Relaxed point defects in Ca2ZrHfO6 (R3)

Each is one defect in a periodic cell, named by the atoms that it adds and removes. Nearby atoms may have rearranged, and its site needn't be the most stable one. Unless it was free, the lattice is the bulk crystal's, which may come from another functional.

One O vacancy (Ca16Hf8O47Zr8), relaxed in r2SCAN:
79
Lattice="5.5602 9.6306 0 0 -19.2612 0 0 6.4204 -10.1408" pbc="T T T"
Ca 0.013 -9.632 -9.714
Ca 2.78 -4.806 -9.721
Ca 2.793 4.833 -9.692
Ca 5.56 9.633 -9.721
O 1.165 -11.414 -8.758
O 0.963 -7.742 -8.765
O 3.941 -6.565 -8.756
O 0.674 -4.922 -8.763
O 3.717 -2.914 -8.766
O 1.141 -1.756 -8.753
O 3.466 -0.109 -8.761
O 0.964 1.882 -8.76
O 3.936 3.049 -8.758
O 0.683 4.705 -8.766
O 3.766 6.735 -8.783
O 3.425 9.543 -8.804
Zr 0.006 -12.852 -7.887
Zr 2.787 -8.004 -7.87
Zr 0.009 -3.21 -7.861
Zr 2.79 1.601 -7.865
Hf 2.812 8.056 -7.381
Hf 0.003 -6.422 -7.344
Hf 2.79 -1.607 -7.344
Hf 0.023 3.211 -7.341
O 2.151 -9.534 -6.437
O 1.81 -6.687 -6.432
O 4.955 -4.708 -6.418
O 1.641 -3.022 -6.424
O 4.571 -1.901 -6.411
O 2.123 0.094 -6.43
O 4.437 1.779 -6.432
O 1.815 2.927 -6.422
O 4.908 4.901 -6.423
O 4.558 7.734 -6.414
O 4.436 11.428 -6.431
Ca 0.022 -9.66 -5.515
Ca 2.796 -4.808 -5.506
Ca 0.004 -0.003 -5.5
Ca 2.79 4.805 -5.499
Ca 2.785 -8.019 -4.646
Ca 0.006 -3.215 -4.639
Ca 5.536 -3.203 -4.622
Ca 2.795 1.593 -4.646
O 1.155 -14.603 -3.694
O 0.955 -10.966 -3.686
O 3.932 -9.791 -3.693
O 0.676 -8.139 -3.699
O 3.747 -6.138 -3.699
O 1.158 -4.986 -3.698
O 3.442 -3.32 -3.691
O 0.958 -1.328 -3.69
O 3.935 -0.174 -3.692
O 0.68 1.495 -3.693
O 3.74 3.484 -3.694
O 3.46 6.304 -3.689
Zr 0.008 -16.048 -2.799
Zr 2.784 -11.236 -2.802
Zr 0.005 -6.423 -2.802
Zr 2.778 -1.603 -2.785
Hf 0.003 -9.63 -2.278
Hf 2.783 -4.815 -2.275
Hf 2.786 4.819 -2.274
Hf 5.56 9.634 -2.277
O 2.123 -12.747 -1.359
O 1.804 -9.904 -1.363
O 4.905 -7.931 -1.359
O 1.642 -6.234 -1.359
O 4.583 -5.092 -1.36
O 2.129 -3.121 -1.35
O 4.423 -1.414 -1.352
O 1.796 -0.279 -1.354
O 4.904 1.7 -1.366
O 1.642 3.399 -1.362
O 4.587 4.544 -1.363
O 4.422 8.213 -1.36
Ca 2.781 1.606 -0.452
Ca 0 -12.839 -0.43
Ca 2.782 -8.02 -0.428
Ca 0.008 -3.205 -0.431
